Relaxed structures: amorphous Si53N40O7 at 2.881 g/cm³

A learned potential made each cell by melting and quenching, and DFT then relaxed it at 0 K.

A cell of the glass, at a fixed density (40 N, 7 O and 53 Si atoms), relaxed in r2SCAN+rVV10:
100
Lattice="10.759 0 0 0 10.759 0 0 0 10.759" pbc="T T T"
Si 7.186 4.386 0.061
Si 5.443 0.072 0.272
N 2.464 8.299 0.431
Si 1.825 4.71 0.582
Si 10.57 3.568 0.705
N 6.943 10.124 0.734
Si 9.866 7.778 0.793
N 9.344 0.493 0.863
Si 6.547 6.449 0.905
Si 5.804 2.795 1.227
O 4.378 0.098 1.483
Si 0.031 1.348 1.468
Si 3.734 3.82 1.761
N 1.298 5.855 1.781
Si 8.005 0.164 1.914
Si 10.309 5.611 1.865
Si 1.753 8.561 1.997
N 10.754 8.662 2.009
Si 4.522 5.956 2.169
N 2.228 10.034 2.742
Si 2.379 6.573 2.901
Si 3.906 10.32 2.923
Si 6.717 1.542 3.179
O 3.246 3.181 3.245
Si 7.117 7.14 3.182
N 8.43 9.815 3.231
Si 0.896 0.259 3.318
Si 10.062 9.313 3.505
N 9.946 5.506 3.554
Si 5.135 8.514 3.636
Si 9.215 2.183 3.916
Si 5.897 5.302 3.933
O 4.072 0.784 3.996
Si 0.061 3.972 4.023
Si 7.354 3.494 4.16
O 1.547 1.356 4.339
Si 3.043 2.003 4.332
Si 9.103 6.699 4.452
N 2.324 6.294 4.629
Si 7.401 10.379 4.596
N 10.098 8.125 4.774
N 6.126 9.257 4.936
Si 3.221 7.769 5.002
N 5.354 5.004 5.619
N 0.641 4.163 5.728
O 3.29 2.443 5.864
O 8.714 5.931 5.879
N 2.014 8.698 5.851
Si 1.615 5.572 6.044
Si 8.814 1.469 6.103
Si 6.345 3.721 6.111
Si 0.379 8.213 6.147
N 8.297 10.506 6.137
N 4.437 7.476 6.196
Si 5.437 8.803 6.418
Si 4.594 5.96 6.829
N 0.387 6.607 6.844
N 10.376 1.628 6.903
N 4.314 9.934 7.01
Si 0.217 3.261 7.165
N 2.984 5.409 7.153
Si 2.669 9.496 7.232
N 1.954 0.321 7.279
Si 2.74 1.866 7.302
Si 9.593 5.884 7.285
N 10.585 9.292 7.416
N 6.677 8.544 7.564
Si 7.613 9.959 7.649
Si 0.325 0.242 7.678
N 6.422 3.386 7.777
Si 7.395 1.966 7.934
N 1.735 3.136 8.038
N 9.767 4.281 8.012
N 6.566 0.464 8.106
N 5.732 5.996 8.182
Si 4.913 0.114 8.279
N 4.081 1.575 8.274
N 8.751 7.031 8.298
Si 2.647 4.575 8.607
Si 6.966 7.175 8.561
Si 9.812 8.401 8.707
N 2.445 8.593 8.715
Si 5.745 4.47 9.02
N 8.609 9.7 9.211
N 8.501 1.983 9.276
N 0.169 0.508 9.372
N 4.111 3.986 9.358
Si 9.16 3.615 9.601
Si 4.051 2.312 9.793
N 1.989 5.663 9.81
Si 1.719 7.428 9.837
N 4.609 10.028 9.779
Si 9.311 0.58 9.916
N 0.012 7.847 10.015
Si 2.948 9.572 10.102
N 6.815 7.55 10.273
Si 1.521 0.669 10.517
O 2.61 1.942 10.473
N 5.462 1.744 10.6
Si 7.82 8.865 10.744

A cell of the glass, at a fixed density (40 N, 7 O and 53 Si atoms), relaxed in r2SCAN+rVV10:
100
Lattice="10.759 0 0 0 10.759 0 0 0 10.759" pbc="T T T"
O 10.349 1.978 0.038
N 8.966 10.491 0.036
Si 9.41 8.844 0.062
Si 7.81 6.332 0.389
N 0.338 6.263 0.554
Si 6.041 9.114 0.763
N 7.006 1.586 0.858
Si 1.866 5.545 1.001
Si 7.619 10.689 1.131
Si 3.53 7.159 1.291
O 1.848 2.013 1.383
Si 0.24 2.142 1.522
Si 9.773 6.564 1.61
N 9.674 8.295 1.693
Si 5.861 6.798 1.772
Si 5.084 4.383 1.859
N 4.475 1.233 2.004
Si 2.46 9.213 2.006
O 10.488 3.593 2.054
Si 4.584 10.234 2.107
Si 5.926 2.165 2.179
Si 2.992 1.908 2.602
N 1.867 4.95 2.617
O 10.487 1.212 2.741
N 8.141 10.298 2.779
Si 8.3 4.638 2.98
Si 9.491 9.213 3.117
Si 0.395 4.497 3.227
Si 3.266 4.184 3.309
N 9.962 5.827 3.272
N 5.509 9.883 3.647
N 6.602 1.651 3.745
Si 0.114 0.088 3.91
Si 2.38 0.14 3.866
Si 7.003 10.734 3.985
Si 6.57 5.799 4.064
N 8.603 3.47 4.349
Si 2.775 8.499 4.3
Si 5.012 8.379 4.403
N 9.448 8.236 4.647
N 5.928 4.202 4.682
Si 7.061 2.886 4.842
N 0.576 3.953 4.839
N 3.228 4.752 4.972
Si 10.103 6.65 4.966
Si 9.774 3.818 5.532
N 7.636 10.221 5.524
Si 3.829 10.405 5.508
N 10.264 0.155 5.577
N 0.931 6.535 5.703
Si 1.704 4.961 5.805
Si 9.189 9.544 5.836
Si 4.663 4.362 5.863
N 5.785 8.295 5.946
N 9.348 5.441 6.021
Si 6.386 6.72 6.23
N 5.23 0.267 6.412
Si 2.087 7.756 6.389
N 7.06 2.381 6.545
N 4.277 2.851 6.62
Si 6.37 9.768 6.596
N 9.802 2.676 6.845
Si 10.737 1.217 6.889
N 1.672 1.42 6.931
N 5.282 5.579 6.915
Si 5.537 1.803 7.143
N 1.252 9.197 7.176
Si 2.385 10.528 7.177
N 1.942 4.258 7.425
N 9.306 8.881 7.428
Si 2.755 2.662 7.49
N 7.578 6.837 7.521
Si 8.307 2.794 7.647
Si 8.884 5.709 7.627
N 6.794 9.449 8.229
Si 10.716 9.418 8.242
N 8.211 4.317 8.346
N 10.421 0.391 8.432
Si 7.999 8.246 8.388
Si 5.284 5.817 8.634
O 10.103 6.185 8.615
N 5.594 1.811 8.899
Si 2.354 5.021 8.938
N 4.781 7.478 8.973
O 8.254 1.818 9.107
N 1.929 6.683 9.079
Si 3.555 10.369 9.148
N 4.034 4.851 9.227
Si 5.463 9.091 9.281
Si 3.869 1.857 9.521
Si 7.101 4.682 9.678
Si 0.346 6.921 9.687
Si 9.606 0.944 9.805
Si 3.254 7.591 9.819
N 10.742 8.607 9.761
O 2.699 9.142 9.86
Si 6.779 2.323 10.063
N 8.208 7.811 10.084
N 2.061 4.317 10.55
Si 3.784 3.864 10.655

A cell of the glass, at a fixed density (40 N, 7 O and 53 Si atoms), relaxed in r2SCAN+rVV10:
100
Lattice="10.759 0 0 0 10.759 0 0 0 10.759" pbc="T T T"
Si 10.072 9.287 0.115
Si 2.703 1.658 0.346
O 6.242 10.237 0.264
Si 3.895 5.821 0.39
Si 7.379 6.879 0.506
O 8.849 10.273 0.454
Si 7.563 4.457 0.755
Si 0.335 5.652 0.763
N 10.181 1.749 0.998
Si 5.338 4.205 1.278
Si 7.486 10.487 1.263
Si 5.744 1.917 1.402
Si 5.282 7.538 1.39
O 10.277 8.375 1.419
Si 3.656 9.239 1.424
Si 0.963 2.498 1.539
N 0.568 4.171 1.604
Si 9.423 6.957 1.667
N 7.411 1.335 1.782
Si 8.906 2.066 2.142
N 8.47 3.752 2.104
Si 2.176 6.472 2.071
Si 4.011 0.715 2.201
O 7.409 9.474 2.531
N 2.668 8.162 2.723
Si 5.787 5.53 3.122
N 5.158 7.153 3.128
N 1.402 2.566 3.323
Si 0.842 4.209 3.314
N 2.176 5.322 3.424
Si 8.435 4.374 3.663
N 7.432 5.807 3.652
N 1.273 10.74 3.696
Si 2.479 1.289 3.825
N 9.375 1.543 3.827
Si 1.932 9.211 3.989
Si 3.968 7.835 4.103
Si 7.891 9.669 4.051
N 10.105 4.555 4.216
N 4.954 4.616 4.324
N 9.575 9.576 4.275
Si 10.476 0.306 4.394
N 7.453 3.317 4.704
Si 3.361 5.095 4.672
N 3.515 9.366 4.751
N 7.266 0.253 4.99
Si 8.119 1.776 5.1
Si 7.518 6.819 5.071
N 1.035 8.238 5.071
N 7.081 8.504 5.09
N 3.42 6.724 5.26
N 3.366 1.227 5.401
N 9.221 6.955 5.352
Si 10.12 8.405 5.404
Si 6.132 4.164 5.488
Si 10.063 5.51 5.645
N 2.793 3.959 5.805
O 0.096 0.437 6.001
Si 1.944 7.15 6.082
Si 6.743 9.85 6.13
Si 3.701 10.396 6.141
N 6.737 5.685 6.157
N 0.875 5.811 6.16
Si 3.703 2.601 6.386
N 5.288 3.266 6.696
N 8.603 1.894 6.768
Si 1.519 4.424 6.828
N 5.237 10.012 6.846
N 9.226 4.744 6.943
N 10.048 8.936 7.038
N 0.574 2.997 7.088
Si 9.669 3.153 7.436
Si 7.781 5.496 7.508
Si 0.139 10.42 7.468
N 7.62 9.926 7.747
N 3.152 2.134 7.948
Si 8.326 0.813 8.115
N 7.861 7.135 8.051
Si 8.827 8.528 8.121
Si 2.373 9.913 8.072
Si 5.332 4.029 8.309
Si 2.553 7.558 8.262
Si 1.655 2.779 8.468
N 7.034 4.344 8.547
N 1.937 4.52 8.504
Si 5.855 9.711 8.504
N 9.918 0.457 8.715
Si 4.517 6.261 8.77
Si 6.47 7.456 9.147
N 9.471 3.046 9.163
N 7.322 1.545 9.311
Si 4.205 2.253 9.385
Si 7.824 3.219 9.613
O 9.55 8.489 9.569
Si 1.842 5.768 9.657
N 1.176 2.018 9.822
Si 5.849 0.809 9.954
Si 10.307 1.72 9.969
Si 2.351 10.257 10.416
O 0.745 9.953 10.643

A cell of the glass, at a fixed density (40 N, 7 O and 53 Si atoms), relaxed in r2SCAN+rVV10:
100
Lattice="10.759 0 0 0 10.759 0 0 0 10.759" pbc="T T T"
N 5.167 9.499 0.07
N 5.859 1.736 0.329
N 1.632 6.137 0.309
N 2.562 8.554 0.325
N 2.501 2.651 0.393
Si 3.894 3.747 0.411
Si 3.376 5.919 0.475
N 10.485 8.006 0.599
Si 7.089 5.254 0.924
Si 0.453 5.068 1.048
Si 9.525 2.207 1.553
Si 8.476 10.24 1.66
Si 5.486 9.36 1.794
Si 6.331 1.445 1.936
Si 9.053 4.495 1.948
N 8.102 1.135 1.978
Si 1.812 2.58 1.971
Si 2.657 8.783 2.039
N 6.392 6.422 2.075
N 0.35 1.65 2.182
N 7.202 9.097 2.203
N 1.32 4.206 2.338
Si 10.468 8.215 2.31
N 2.271 10.451 2.301
N 5.145 0.186 2.398
Si 4.635 6.44 2.398
N 10.027 9.883 2.415
N 4.31 8.241 2.499
Si 4.387 3.465 2.649
Si 0.639 0.108 2.842
N 5.963 2.785 2.918
Si 7.477 7.539 2.911
N 3.184 2.198 3.003
N 1.344 8.031 2.968
Si 3.572 0.522 3.107
N 9.2 7.342 3.108
N 4.342 4.989 3.479
Si 0.863 4.374 4.035
Si 6.746 3.126 4.397
Si 8.783 4.219 4.37
N 10.311 3.282 4.471
N 0.478 6.018 4.471
O 7.081 7.257 4.491
N 0.762 0.365 4.572
Si 9.541 6.388 4.558
Si 1.613 7.325 4.568
O 3.057 6.635 4.718
N 3.464 10.491 4.678
O 6.263 0.101 4.755
O 8.976 0.888 4.917
Si 3.545 5.065 5.018
Si 10.429 1.649 5.128
N 2.156 3.951 5.094
Si 4.937 10.146 5.449
Si 1.922 10.248 5.531
Si 7.69 0.171 5.566
O 5.318 8.576 5.679
Si 6.847 8.043 5.908
N 1.645 8.512 5.902
O 7.881 9.352 5.97
Si 5.832 3.712 6.308
Si 1.447 3.363 6.635
N 0.235 2.027 6.692
O 7.318 1.16 6.786
Si 7.939 4.395 6.922
Si 9.577 6.873 6.88
N 4.748 0.023 6.992
N 1.923 0.01 7.215
Si 3.661 5.424 7.399
N 5.041 2.633 7.454
Si 5.897 1.105 7.594
Si 0.547 5.346 7.632
N 2.121 6.245 7.613
Si 2.084 7.971 7.616
Si 7.265 6.53 7.725
Si 0.434 0.738 7.844
Si 3.411 3.174 7.955
Si 3.436 10.431 8.012
N 9.767 10.453 8.099
Si 10.055 8.717 8.273
N 3.472 8.757 8.393
N 0.883 8.245 8.843
N 6.59 0.33 8.968
Si 5.314 5.748 8.998
Si 8.082 3.453 9.072
Si 8.351 0.262 9.208
N 8.842 1.89 9.249
N 3.738 0.605 9.44
N 0.87 1.446 9.363
Si 2.536 1.875 9.658
Si 10.131 4.752 9.665
Si 8.189 6.356 9.953
Si 10.286 2.324 10.091
N 4.381 6.79 10.08
Si 3.97 8.457 10.053
Si 5.348 0.357 10.185
Si 9.122 8.408 10.322
Si 6.049 3.527 10.383
Si 1.171 7.735 10.492
N 8.549 10.026 10.673

A cell of the glass, at a fixed density (40 N, 7 O and 53 Si atoms), relaxed in r2SCAN+rVV10:
100
Lattice="10.759 0 0 0 10.759 0 0 0 10.759" pbc="T T T"
N 7.588 2.479 0.036
Si 9.148 3.32 0.058
N 9.317 5.061 0.133
O 4.69 6.006 0.1
Si 9.356 8.48 0.124
Si 6.117 2.136 0.921
N 7.785 8.667 0.945
Si 4.379 7.333 0.968
Si 7.824 10.378 1.182
Si 2.621 3.808 1.306
N 3.449 0.211 1.36
N 10.29 7.611 1.351
Si 1.874 10.251 1.375
N 10.081 2.848 1.472
O 2.87 7.085 1.515
N 0.535 0.564 1.593
Si 9.589 6.031 1.605
Si 0.96 2.231 1.715
N 5.525 7.5 2.216
N 8.014 6.231 2.301
Si 7.221 7.735 2.266
Si 4.468 2.932 2.386
Si 9.811 10.742 2.436
Si 2.829 5.824 2.6
Si 6.501 0.641 2.72
Si 10.7 8.576 2.788
N 1.6 9.229 2.803
Si 4.249 0.631 2.85
N 10.419 5.176 2.863
Si 9.805 3.576 3.004
N 8.148 3.681 3.398
Si 4.89 6.479 3.492
Si 7.601 5.284 3.664
N 1.907 6.35 3.941
N 7.62 8.356 3.866
N 5.939 5.239 3.972
Si 1.562 2.213 4.089
Si 7.291 2.369 4.167
Si 0.266 6.028 4.244
N 10.287 7.615 4.196
N 3.782 10.344 4.153
N 10.635 2.848 4.31
Si 2.102 9.947 4.342
Si 5.238 3.66 4.38
Si 6.975 9.867 4.402
Si 8.775 0.601 4.646
N 4.36 7.613 4.685
N 1.349 0.634 4.869
Si 8.74 7.639 4.975
N 8.317 5.968 5.113
Si 2.741 7.247 5.133
Si 4.822 9.261 5.068
Si 3.196 3.446 5.429
N 1.966 8.751 5.569
N 0.309 5.152 5.771
Si 10.415 3.522 5.862
N 9.71 0.164 6.053
Si 0.541 0.724 6.386
N 8.783 3.505 6.444
Si 8.053 5.076 6.543
N 8.73 8.323 6.603
N 2.853 6.478 6.663
O 6.435 4.809 6.755
N 4.639 9.203 6.801
N 0.464 2.392 6.894
Si 1.218 5.851 7.106
Si 4.021 2.264 7.245
Si 8.828 9.964 7.213
Si 1.521 8.773 7.274
N 0.451 7.396 7.468
Si 3.957 7.64 7.503
N 1.196 10.449 7.641
Si 4.776 0.021 7.669
Si 7.079 0.535 7.802
Si 5.992 3.553 7.768
Si 9.543 7.374 7.823
Si 8.219 2.676 7.91
N 8.817 5.801 7.869
O 5.097 6.867 8.342
N 1.092 4.659 8.379
N 2.763 8.373 8.443
Si 0.433 3.02 8.492
N 9.551 2.972 9.126
O 5.28 4.277 9.063
Si 0.972 0.215 9.339
N 4.231 10.628 9.313
N 1.374 1.909 9.448
Si 3.028 2.577 9.48
Si 5.503 5.808 9.503
N 9.245 7.494 9.521
Si 9.573 10.394 9.508
Si 8.589 5.928 9.572
Si 3.252 9.297 9.747
Si 1.728 5.413 9.867
O 7.03 5.97 9.92
Si 7.677 0.826 10.032
N 2.731 4.089 10.349
N 1.797 9.88 10.44
Si 4.26 0.992 10.673
O 4.301 8.562 10.728

A cell of the glass, at a fixed density (40 N, 7 O and 53 Si atoms), relaxed in r2SCAN+rVV10:
100
Lattice="10.759 0 0 0 10.759 0 0 0 10.759" pbc="T T T"
Si 9.618 10.355 0.049
N 2.357 1.974 0.116
N 3.641 10.278 0.202
N 1.484 7.933 0.4
Si 9.203 1.883 0.61
Si 5.267 7.019 0.634
N 6.267 3.803 0.69
N 10.464 3.131 0.78
Si 4.798 4.782 0.919
Si 2.755 0.701 1.222
Si 10.161 4.771 1.365
Si 7.909 7.758 1.68
O 1.198 0.515 1.942
N 8.108 1.952 1.974
Si 7.354 3.524 2.024
Si 1.091 7.296 2
N 4.959 7.916 2.113
Si 9.374 9.329 2.053
N 8.643 4.655 2.216
N 0.828 5.556 2.153
O 2.554 9.44 2.187
N 3.898 1.214 2.47
N 4.11 5.03 2.486
N 0.073 8.596 2.605
O 2.187 3.329 2.841
Si 6.306 8.883 2.779
Si 3.591 8.427 2.944
Si 1.139 9.907 2.854
Si 2.403 4.957 3.021
Si 5.153 0.138 3.127
Si 7.919 6.03 3.07
N 2.375 7.232 3.236
O 8.717 10.335 3.211
N 6.327 3.755 3.36
Si 5.573 5.342 3.438
Si 8.052 1.038 3.461
Si 3.117 2.248 3.618
N 6.33 1.105 3.962
N 4.155 9.689 3.96
O 1.041 9.997 4.465
O 2.098 1.469 4.578
Si 5.836 2.679 4.562
N 9.021 1.634 4.758
N 2.516 5.145 4.77
N 4.152 2.888 4.868
Si 9.353 5.98 4.942
Si 2.256 6.84 4.984
Si 6.977 8.614 5.167
N 9.45 4.424 5.37
Si 1.711 0.255 5.534
Si 5.117 6.292 5.478
N 3.824 7.508 5.5
Si 8.582 3.086 5.565
Si 4.143 9.216 5.565
N 6.861 3.135 5.833
N 6.703 6.965 5.841
Si 3.323 4.088 5.902
N 5.734 9.503 6.028
Si 9.146 9.246 6.14
Si 9.613 0.828 6.219
Si 0.183 7.291 6.261
N 2.952 10.163 6.367
N 0.576 1.009 6.598
N 4.652 5.012 6.568
N 2.101 3.681 7.123
N 8.784 2.217 7.214
Si 6.946 2.428 7.344
Si 7.408 6.581 7.446
O 6.468 0.929 7.46
N 0.096 5.795 7.458
Si 6.167 10.076 7.545
Si 1.408 2.13 7.67
Si 5.675 5.144 7.987
Si 1.519 5.076 8.104
N 2.456 6.549 8.115
Si 7.989 8.804 8.126
Si 3.182 10.414 8.052
Si 9.354 5.355 8.207
Si 1.319 7.949 8.175
N 2.84 1.331 8.296
N 6.293 3.541 8.5
N 4.79 10.057 8.542
Si 9.354 3.003 8.689
N 0.213 2.395 8.928
N 2.261 9.239 8.871
Si 3.929 6.33 9.016
Si 3.629 2.158 9.636
N 1.589 4.467 9.81
N 8.244 2.455 9.992
Si 3.342 4.375 9.977
N 5.226 1.589 10.117
Si 6.509 2.812 10.073
Si 0.048 8.177 10.122
Si 5.171 10.615 10.137
N 4.084 7.562 10.242
Si 7.451 9.664 10.24
Si 7.271 7.319 10.311
Si 0.986 2.947 10.408
Si 9.42 6.288 10.37
Si 2.864 8.766 10.423
